Relaxed surfaces of Mg3Se2Te (Cmc21)

Miller indices refer to the conventional cell with roughly a = 13.0 Å, b = 7.5 Å, c = 7.0 Å. A slab's termination, or an adsorbate's site, needn't be the most stable one. Unless it was free, the lattice is the bulk crystal's, which may come from another functional.

A (110) slab (12 Mg, 8 Se and 4 Te atoms), relaxed in r2SCAN:
24
Lattice="7.0153 0 0 0 7.521 0 0 0 25.169" pbc="T T F"
Te 6.168 3.307 6.949
Se 2.65 0.543 7.072
Mg 0.26 0.932 7.657
Mg 3.627 2.747 7.729
Mg 3.492 6.837 9.12
Mg 6.993 4.471 9.322
Se 6.093 6.918 9.318
Se 2.597 4.416 9.383
Te 2.572 0.686 11.412
Mg 6.78 0.723 11.432
Se 6.088 3.222 11.441
Mg 3.494 3.325 11.557
Mg 7.002 4.267 13.612
Se 2.58 4.369 13.728
Mg 3.273 6.869 13.737
Te 6.079 6.905 13.757
Mg 3.485 3.12 15.847
Se 6.104 3.175 15.786
Se 2.585 0.673 15.851
Mg 6.999 0.755 16.049
Mg 0.12 4.845 17.44
Mg 3.767 6.659 17.512
Se 6.157 7.048 18.097
Te 2.661 4.285 18.22

A (100) slab (12 Mg, 8 Se and 4 Te atoms), relaxed in r2SCAN with the first 8 atoms held:
24
Lattice="7.0153 0 0 0 7.5034 0 0 0 25.1401" pbc="T T F"
Mg 3.351 2.353 11.462
Te 6.144 2.452 11.462
Te 2.637 5.052 11.462
Mg 6.859 5.15 11.462
Se 2.641 1.231 13.678
Se 6.148 6.272 13.678
Mg 0.055 1.178 13.761
Mg 3.562 6.325 13.761
Se 6.211 2.459 7.077
Se 2.704 5.045 7.077
Mg 3.838 2.912 7.7
Mg 0.33 4.591 7.7
Mg 0.034 1.188 9.104
Mg 3.542 6.316 9.104
Se 2.645 1.244 9.234
Se 6.153 6.26 9.234
Mg 3.513 2.547 15.773
Se 6.134 2.498 15.758
Mg 0.005 4.956 15.773
Se 2.626 5.005 15.758
Mg 0.127 0.987 17.547
Mg 3.634 6.516 17.547
Te 2.71 1.478 18.206
Te 6.217 6.025 18.206

A (310) slab (18 Mg, 12 Se and 6 Te atoms), relaxed in r2SCAN:
36
Lattice="7.0153 0 0 0 13.0064 0 0 0 23.2426" pbc="T T F"
Te 2.751 7.66 6.883
Se 2.694 3.24 7.066
Se 2.657 11.958 7.154
Mg 0.23 7.756 7.717
Mg 0.358 3.131 7.778
Mg 0.35 11.966 7.998
Mg 3.449 1.111 8.224
Mg 3.23 5.363 8.37
Mg 3.445 9.881 8.394
Se 6.07 1.089 8.52
Te 6.07 5.417 8.545
Se 6.093 9.84 8.596
Te 2.519 1.175 10.909
Se 2.553 5.487 10.933
Se 2.541 9.727 10.88
Mg 6.731 1.259 11.044
Mg 6.966 9.644 11.044
Mg 6.987 5.467 11.206
Mg 3.479 7.621 12.037
Mg 3.458 3.443 12.198
Mg 3.223 11.828 12.199
Se 6.06 7.601 12.309
Te 6.026 11.913 12.334
Se 6.049 3.361 12.362
Se 2.585 3.248 14.647
Te 2.562 7.671 14.697
Se 2.562 11.999 14.722
Mg 6.952 3.207 14.849
Mg 6.737 7.725 14.872
Mg 6.957 11.977 15.019
Mg 3.857 1.122 15.245
Mg 3.737 5.332 15.525
Mg 3.866 9.957 15.464
Se 6.165 1.13 16.088
Se 6.202 9.847 16.177
Te 6.259 5.428 16.36

A (010) slab (18 Mg, 12 Se and 6 Te atoms), relaxed in r2SCAN:
36
Lattice="7.0153 0 0 0 13.0369 0 0 0 23.2186" pbc="T T F"
Te 6.21 6.518 6.976
Se 6.202 2.218 7.067
Se 6.202 10.819 7.067
Mg 3.859 2.304 7.757
Mg 3.859 10.733 7.757
Mg 3.72 6.518 7.943
Mg 6.742 0 8.183
Te 2.544 0 8.438
Mg 6.951 4.257 8.397
Mg 6.951 8.78 8.397
Se 2.582 4.33 8.59
Se 2.582 8.707 8.59
Te 6.046 0 10.942
Se 6.051 4.324 10.886
Se 6.051 8.713 10.886
Mg 3.461 4.22 11.04
Mg 3.461 8.817 11.04
Mg 3.254 0 11.175
Mg 6.761 6.518 12.044
Mg 6.969 2.299 12.178
Mg 6.969 10.738 12.178
Se 2.544 2.194 12.333
Te 2.538 6.518 12.277
Se 2.544 10.843 12.333
Se 6.09 2.189 14.629
Se 6.09 10.848 14.629
Mg 3.443 2.262 14.821
Te 6.052 6.518 14.781
Mg 3.443 10.775 14.821
Mg 3.234 6.518 15.036
Mg 0.212 0 15.276
Mg 0.352 4.215 15.462
Mg 0.352 8.822 15.462
Te 2.702 0 16.242
Se 2.695 4.301 16.152
Se 2.695 8.736 16.152
